Relaxed structures from a DFT study of Ti(CH3CH(CH2)CH3)CpCl2 adsorbed on Al-terminated Al3Ti(110)

They can include metastable forms and reference structures, such as a clean host or a free molecule. Learned potentials proposed many of the starting structures, and made any amorphous part.

A slab (Al88C9Cl2H14Ti25), relaxed in rev-vdW-DF2 with the first 64 atoms held:
138
Lattice="13.8447 0 0 -3.1364 13.4847 0 0 0 27.5" pbc="T T F"
Al 2.4 0.843 6
Al 9.322 0.843 6
Al 0.277 2.528 6
Al 7.2 2.528 6
Al 5.077 4.214 6
Al 11.999 4.214 6
Al 2.954 5.9 6
Al 9.877 5.9 6
Al 0.832 7.585 6
Al 7.754 7.585 6
Al -1.291 9.271 6
Al 5.631 9.271 6
Al 3.509 10.956 6
Al 10.431 10.956 6
Al 1.386 12.642 6
Al 8.309 12.642 6
Al 0 0 7.355
Ti 6.922 0 7.355
Al 4.8 1.686 7.355
Ti 11.722 1.686 7.355
Ti 2.677 3.371 7.355
Al 9.599 3.371 7.355
Al 0.554 5.057 7.355
Ti 7.477 5.057 7.355
Ti -1.568 6.742 7.355
Al 5.354 6.742 7.355
Ti 3.232 8.428 7.355
Al 10.154 8.428 7.355
Al 1.109 10.114 7.355
Ti 8.031 10.114 7.355
Ti -1.014 11.799 7.355
Al 5.909 11.799 7.355
Al 2.4 0.843 8.71
Al 9.322 0.843 8.71
Al 0.277 2.528 8.71
Al 7.2 2.528 8.71
Al 5.077 4.214 8.71
Al 11.999 4.214 8.71
Al 2.954 5.9 8.71
Al 9.877 5.9 8.71
Al 0.832 7.585 8.71
Al 7.754 7.585 8.71
Al -1.291 9.271 8.71
Al 5.631 9.271 8.71
Al 3.509 10.956 8.71
Al 10.431 10.956 8.71
Al 1.386 12.642 8.71
Al 8.309 12.642 8.71
Ti 0 0 10.066
Al 6.922 0 10.066
Ti 4.8 1.686 10.066
Al 11.722 1.686 10.066
Al 2.677 3.371 10.066
Ti 9.599 3.371 10.066
Ti 0.554 5.057 10.066
Al 7.477 5.057 10.066
Al -1.568 6.742 10.066
Ti 5.354 6.742 10.066
Al 3.232 8.428 10.066
Ti 10.154 8.428 10.066
Ti 1.109 10.114 10.066
Al 8.031 10.114 10.066
Al -1.014 11.799 10.066
Ti 5.909 11.799 10.066
Al 9.326 0.839 11.439
Al 2.394 0.851 11.383
Al 0.27 2.531 11.413
Al 7.192 2.531 11.396
Al 5.066 4.218 11.396
Al 11.992 4.208 11.419
Al 2.945 5.907 11.397
Al 9.874 5.894 11.411
Al 0.829 7.591 11.415
Al 7.756 7.578 11.409
Al -1.286 9.274 11.416
Al 5.638 9.267 11.379
Al 3.518 10.957 11.4
Al 10.439 10.955 11.415
Al 8.315 12.636 11.366
Al 1.386 12.651 11.408
Ti 6.93 0.013 12.826
Ti 11.71 1.657 12.778
Ti 2.66 3.388 12.764
Ti 7.46 5.028 12.765
Ti 12.275 6.742 12.778
Ti 3.252 8.448 12.78
Ti 8.043 10.101 12.77
Ti -0.994 11.827 12.781
Al 0.006 0.005 12.947
Al 4.782 1.712 12.912
Al 5.928 11.791 12.919
Al 9.58 3.332 13
Al 0.537 5.064 12.962
Al 5.351 6.725 12.963
Al 10.169 8.425 12.969
Al 1.137 10.149 13.03
Al 2.358 0.883 14.012
Al 2.918 5.924 14.028
Al 5.676 9.229 14.005
Al 8.36 12.596 13.975
Al 0.256 2.546 14.058
Al 7.177 2.573 14.145
Al 11.99 4.205 14.068
Al 5.037 4.251 14.117
Al 9.876 5.888 14.051
Al 0.83 7.599 14.062
Al 7.778 7.558 14.05
Al -1.278 9.277 14.064
Al 3.553 10.941 14.113
Al 10.471 10.948 14.061
Al 1.364 12.684 14.127
Al 9.367 0.804 14.24
Ti 7.023 0.097 15.497
H 11.967 0.865 16.152
C 6.63 2.599 16.345
H 4.365 2.682 16.323
C 5.306 3.23 16.341
C 9.214 0.647 16.389
Cl 4.272 11.345 16.355
H 7.282 12.309 16.42
Cl 1.64 13.323 16.419
H 9.505 1.702 16.55
C 5.472 4.597 16.596
C 7.563 3.681 16.658
H 4.667 5.323 16.714
H 8.642 3.573 16.755
C 6.867 4.866 16.774
H 7.3 5.848 16.95
H 6.696 1.682 16.965
C 7.157 13.223 17.038
C 11.639 0.468 17.126
H 8.314 0.554 17.054
H 9.291 13.284 17.504
H 11.557 1.324 17.818
H 5.793 12.216 18.433
C 6.742 12.768 18.443
H 7.511 12.113 18.881
H 9.764 0.157 19.107

A slab (Al88C9Cl2H14Ti25), relaxed in rev-vdW-DF2 with the first 64 atoms held:
138
Lattice="13.8447 0 0 -3.1364 13.4847 0 0 0 27.5" pbc="T T F"
Al 2.4 0.843 6
Al 9.322 0.843 6
Al 0.277 2.528 6
Al 7.2 2.528 6
Al 5.077 4.214 6
Al 11.999 4.214 6
Al 2.954 5.9 6
Al 9.877 5.9 6
Al 0.832 7.585 6
Al 7.754 7.585 6
Al -1.291 9.271 6
Al 5.631 9.271 6
Al 3.509 10.956 6
Al 10.431 10.956 6
Al 1.386 12.642 6
Al 8.309 12.642 6
Al 0 0 7.355
Ti 6.922 0 7.355
Al 4.8 1.686 7.355
Ti 11.722 1.686 7.355
Ti 2.677 3.371 7.355
Al 9.599 3.371 7.355
Al 0.554 5.057 7.355
Ti 7.477 5.057 7.355
Ti -1.568 6.742 7.355
Al 5.354 6.742 7.355
Ti 3.232 8.428 7.355
Al 10.154 8.428 7.355
Al 1.109 10.114 7.355
Ti 8.031 10.114 7.355
Ti -1.014 11.799 7.355
Al 5.909 11.799 7.355
Al 2.4 0.843 8.71
Al 9.322 0.843 8.71
Al 0.277 2.528 8.71
Al 7.2 2.528 8.71
Al 5.077 4.214 8.71
Al 11.999 4.214 8.71
Al 2.954 5.9 8.71
Al 9.877 5.9 8.71
Al 0.832 7.585 8.71
Al 7.754 7.585 8.71
Al -1.291 9.271 8.71
Al 5.631 9.271 8.71
Al 3.509 10.956 8.71
Al 10.431 10.956 8.71
Al 1.386 12.642 8.71
Al 8.309 12.642 8.71
Ti 0 0 10.066
Al 6.922 0 10.066
Ti 4.8 1.686 10.066
Al 11.722 1.686 10.066
Al 2.677 3.371 10.066
Ti 9.599 3.371 10.066
Ti 0.554 5.057 10.066
Al 7.477 5.057 10.066
Al -1.568 6.742 10.066
Ti 5.354 6.742 10.066
Al 3.232 8.428 10.066
Ti 10.154 8.428 10.066
Ti 1.109 10.114 10.066
Al 8.031 10.114 10.066
Al -1.014 11.799 10.066
Ti 5.909 11.799 10.066
Al 2.408 0.835 11.38
Al 9.321 0.848 11.402
Al 0.283 2.519 11.39
Al 7.196 2.538 11.395
Al 5.069 4.221 11.401
Al 11.991 4.211 11.439
Al 2.945 5.899 11.416
Al 9.866 5.904 11.368
Al 0.827 7.58 11.416
Al 7.751 7.592 11.416
Al -1.288 9.264 11.409
Al 5.633 9.279 11.417
Al 3.512 10.959 11.411
Al 10.438 10.952 11.387
Al 1.395 12.642 11.409
Al 8.314 12.639 11.405
Ti 6.95 0.028 12.77
Ti 11.723 1.68 12.825
Ti 2.665 3.35 12.773
Ti 7.456 5.07 12.764
Ti 12.249 6.719 12.78
Ti 3.229 8.429 12.777
Ti 8.053 10.133 12.778
Ti -0.999 11.79 12.773
Al 9.573 3.385 12.91
Al 10.156 8.432 12.945
Al -3.118 13.464 12.927
Al 4.821 1.695 12.964
Al 0.514 5.023 13.025
Al 5.343 6.759 12.964
Al 1.119 10.106 12.969
Al 5.935 11.83 13
Al 2.457 0.808 14.007
Al 5.049 4.242 14.034
Al 9.815 5.939 13.978
Al 10.473 10.916 14.021
Al 1.423 12.627 14.049
Al 0.332 2.507 14.098
Al 7.163 2.559 14.116
Al 2.941 5.896 14.063
Al 0.828 7.575 14.061
Al 7.731 7.614 14.062
Al -1.27 9.249 14.051
Al 5.633 9.285 14.066
Al 3.522 10.962 14.052
Al 8.346 12.604 14.133
Al 9.298 0.871 14.15
Al 11.927 4.212 14.222
Ti 11.703 1.752 15.486
H 11.835 6.763 16.061
C 9.189 1.462 16.341
C 11.511 3.976 16.34
Cl 0.122 1.958 16.382
C 8.188 2.531 16.368
H 8.408 3.597 16.365
H 10.477 4.364 16.408
Cl 8.628 12.975 16.457
C 8.447 0.236 16.625
C 6.937 1.949 16.618
H -0.38 4.918 16.623
H 5.998 2.491 16.735
H 5.765 12.735 16.715
C 7.105 0.538 16.759
H 10.105 1.62 16.945
H 3.166 13.308 16.924
H 11.471 3.063 17
C 12.469 4.939 17.107
C 11.951 6.379 17.086
H 10.97 6.442 17.588
H -1.198 7.048 17.616
H -0.786 3.466 18.62
C 12.646 4.483 18.561
H 11.677 4.496 19.086
H -0.516 5.159 19.099

A slab (Al88C9Cl2H14Ti25), relaxed in rev-vdW-DF2 with the first 64 atoms held:
138
Lattice="13.8447 0 0 -3.1364 13.4847 0 0 0 27.5" pbc="T T F"
Al 2.4 0.843 6
Al 9.322 0.843 6
Al 0.277 2.528 6
Al 7.2 2.528 6
Al 5.077 4.214 6
Al 11.999 4.214 6
Al 2.954 5.9 6
Al 9.877 5.9 6
Al 0.832 7.585 6
Al 7.754 7.585 6
Al -1.291 9.271 6
Al 5.631 9.271 6
Al 3.509 10.956 6
Al 10.431 10.956 6
Al 1.386 12.642 6
Al 8.309 12.642 6
Al 0 0 7.355
Ti 6.922 0 7.355
Al 4.8 1.686 7.355
Ti 11.722 1.686 7.355
Ti 2.677 3.371 7.355
Al 9.599 3.371 7.355
Al 0.554 5.057 7.355
Ti 7.477 5.057 7.355
Ti -1.568 6.742 7.355
Al 5.354 6.742 7.355
Ti 3.232 8.428 7.355
Al 10.154 8.428 7.355
Al 1.109 10.114 7.355
Ti 8.031 10.114 7.355
Ti -1.014 11.799 7.355
Al 5.909 11.799 7.355
Al 2.4 0.843 8.71
Al 9.322 0.843 8.71
Al 0.277 2.528 8.71
Al 7.2 2.528 8.71
Al 5.077 4.214 8.71
Al 11.999 4.214 8.71
Al 2.954 5.9 8.71
Al 9.877 5.9 8.71
Al 0.832 7.585 8.71
Al 7.754 7.585 8.71
Al -1.291 9.271 8.71
Al 5.631 9.271 8.71
Al 3.509 10.956 8.71
Al 10.431 10.956 8.71
Al 1.386 12.642 8.71
Al 8.309 12.642 8.71
Ti 0 0 10.066
Al 6.922 0 10.066
Ti 4.8 1.686 10.066
Al 11.722 1.686 10.066
Al 2.677 3.371 10.066
Ti 9.599 3.371 10.066
Ti 0.554 5.057 10.066
Al 7.477 5.057 10.066
Al -1.568 6.742 10.066
Ti 5.354 6.742 10.066
Al 3.232 8.428 10.066
Ti 10.154 8.428 10.066
Ti 1.109 10.114 10.066
Al 8.031 10.114 10.066
Al -1.014 11.799 10.066
Ti 5.909 11.799 10.066
Al 2.408 0.835 11.38
Al 9.322 0.848 11.402
Al 0.283 2.519 11.39
Al 7.196 2.538 11.395
Al 5.069 4.221 11.4
Al 11.991 4.21 11.439
Al 2.946 5.899 11.416
Al 9.866 5.904 11.369
Al 0.827 7.58 11.415
Al 7.751 7.592 11.416
Al -1.288 9.264 11.409
Al 5.633 9.279 11.417
Al 3.512 10.959 11.411
Al 10.439 10.952 11.387
Al 1.396 12.642 11.409
Al 8.314 12.638 11.405
Ti 6.951 0.028 12.77
Ti 11.724 1.68 12.825
Ti 2.666 3.35 12.773
Ti 7.457 5.07 12.764
Ti 12.25 6.719 12.78
Ti 3.23 8.429 12.777
Ti 8.054 10.133 12.778
Ti -0.998 11.79 12.773
Al 9.574 3.385 12.91
Al 10.157 8.431 12.945
Al -3.117 13.464 12.927
Al 4.822 1.695 12.965
Al 0.515 5.022 13.025
Al 5.344 6.759 12.964
Al 1.12 10.106 12.969
Al 5.936 11.83 13
Al 2.459 0.808 14.006
Al 5.05 4.242 14.034
Al 9.817 5.938 13.98
Al 10.474 10.916 14.021
Al 1.424 12.627 14.049
Al 0.334 2.506 14.096
Al 7.164 2.559 14.116
Al 2.942 5.896 14.063
Al 0.83 7.575 14.06
Al 7.732 7.614 14.062
Al -1.268 9.248 14.051
Al 5.635 9.285 14.066
Al 3.523 10.962 14.052
Al 8.347 12.602 14.133
Al 9.299 0.872 14.151
Al 11.929 4.21 14.223
Ti 11.708 1.749 15.486
H 11.884 6.753 16.058
C 9.193 1.467 16.342
C 11.532 3.974 16.344
Cl 0.128 1.941 16.378
C 8.197 2.539 16.368
H 8.42 3.604 16.362
H 10.504 4.373 16.422
Cl 8.625 12.97 16.457
C 8.448 0.243 16.627
C 6.944 1.961 16.618
H -0.345 4.892 16.607
H 6.007 2.506 16.735
H 5.764 12.741 16.718
C 7.107 0.549 16.761
H 10.11 1.623 16.945
H 3.166 13.322 16.926
H 11.486 3.06 17.004
C 12.509 4.926 17.101
C 12.008 6.371 17.082
H 11.035 6.448 17.597
H -1.126 7.034 17.601
H -0.748 3.449 18.611
C 12.697 4.471 18.554
H 11.733 4.496 19.089
H -0.452 5.139 19.083

A slab (Al88C9Cl2H14Ti25, net moment 0.3 μB), relaxed in rev-vdW-DF2 with the first 64 atoms held:
138
Lattice="13.8447 0 0 -3.1364 13.4847 0 0 0 27.5" pbc="T T F"
Al 2.4 0.843 6
Al 9.322 0.843 6
Al 0.277 2.528 6
Al 7.2 2.528 6
Al 5.077 4.214 6
Al 11.999 4.214 6
Al 2.954 5.9 6
Al 9.877 5.9 6
Al 0.832 7.585 6
Al 7.754 7.585 6
Al -1.291 9.271 6
Al 5.631 9.271 6
Al 3.509 10.956 6
Al 10.431 10.956 6
Al 1.386 12.642 6
Al 8.309 12.642 6
Al 0 0 7.355
Ti 6.922 0 7.355
Al 4.8 1.686 7.355
Ti 11.722 1.686 7.355
Ti 2.677 3.371 7.355
Al 9.599 3.371 7.355
Al 0.554 5.057 7.355
Ti 7.477 5.057 7.355
Ti -1.568 6.742 7.355
Al 5.354 6.742 7.355
Ti 3.232 8.428 7.355
Al 10.154 8.428 7.355
Al 1.109 10.114 7.355
Ti 8.031 10.114 7.355
Ti -1.014 11.799 7.355
Al 5.909 11.799 7.355
Al 2.4 0.843 8.71
Al 9.322 0.843 8.71
Al 0.277 2.528 8.71
Al 7.2 2.528 8.71
Al 5.077 4.214 8.71
Al 11.999 4.214 8.71
Al 2.954 5.9 8.71
Al 9.877 5.9 8.71
Al 0.832 7.585 8.71
Al 7.754 7.585 8.71
Al -1.291 9.271 8.71
Al 5.631 9.271 8.71
Al 3.509 10.956 8.71
Al 10.431 10.956 8.71
Al 1.386 12.642 8.71
Al 8.309 12.642 8.71
Ti 0 0 10.066
Al 6.922 0 10.066
Ti 4.8 1.686 10.066
Al 11.722 1.686 10.066
Al 2.677 3.371 10.066
Ti 9.599 3.371 10.066
Ti 0.554 5.057 10.066
Al 7.477 5.057 10.066
Al -1.568 6.742 10.066
Ti 5.354 6.742 10.066
Al 3.232 8.428 10.066
Ti 10.154 8.428 10.066
Ti 1.109 10.114 10.066
Al 8.031 10.114 10.066
Al -1.014 11.799 10.066
Ti 5.909 11.799 10.066
Al 2.401 0.845 11.425
Al 9.326 0.842 11.416
Al 0.283 2.533 11.417
Al 7.2 2.524 11.407
Al 5.079 4.207 11.387
Al 11.999 4.219 11.395
Al 2.951 5.894 11.426
Al 9.874 5.901 11.415
Al 0.831 7.585 11.393
Al 7.752 7.585 11.418
Al -1.293 9.274 11.416
Al 5.631 9.268 11.42
Al 3.512 10.951 11.417
Al 10.434 10.962 11.416
Al 1.391 12.639 11.393
Al 8.313 12.646 11.417
Ti 11.732 1.7 12.781
Ti 2.679 3.363 12.776
Ti 7.474 5.052 12.777
Ti 12.272 6.75 12.777
Ti 3.224 8.412 12.789
Ti 8.037 10.118 12.784
Ti -0.999 11.803 12.775
Ti 3.797 13.478 12.776
Al 0.567 5.083 12.921
Al 0.037 0.04 12.99
Al 4.789 1.657 12.977
Al 9.599 3.373 12.956
Al 5.34 6.729 13.015
Al 10.154 8.436 12.969
Al 1.115 10.11 12.953
Al 5.918 11.799 12.967
Al 7.211 2.523 14.045
Al 5.081 4.188 14.009
Al 11.988 4.228 14.021
Al 0.822 7.605 14.028
Al 1.415 12.61 14.024
Al 9.335 0.844 14.068
Al 0.308 2.594 14.07
Al 9.87 5.906 14.064
Al 7.755 7.587 14.066
Al -1.293 9.287 14.063
Al 5.636 9.266 14.068
Al 3.523 10.938 14.064
Al 10.443 10.972 14.062
Al 8.32 12.651 14.064
Al 2.419 0.838 14.176
Al 2.922 5.852 14.161
H 4.244 3.184 16.371
Cl 2.433 0.775 16.537
H 12.815 1.924 16.542
Cl 2.271 5.415 16.478
H 6.355 2.011 16.79
H -0.822 4.616 16.764
H 6.221 4.561 16.861
Ti 1.791 3.093 17.046
C -0.487 2.467 17.314
H 5.009 1.019 17.397
C 4.623 3.18 17.439
C -0.401 3.877 17.445
C 5.55 1.964 17.544
H 4.784 5.367 17.541
C 5.423 4.476 17.617
C 0.242 1.888 18.387
C 3.445 3.096 18.409
H 6.02 1.943 18.54
H 0.388 0.825 18.552
C 0.378 4.164 18.596
H 5.897 4.478 18.612
H 0.659 5.155 18.942
H 3.466 2.179 19.015
H 3.388 3.967 19.078
C 0.776 2.934 19.178
H 1.376 2.816 20.074
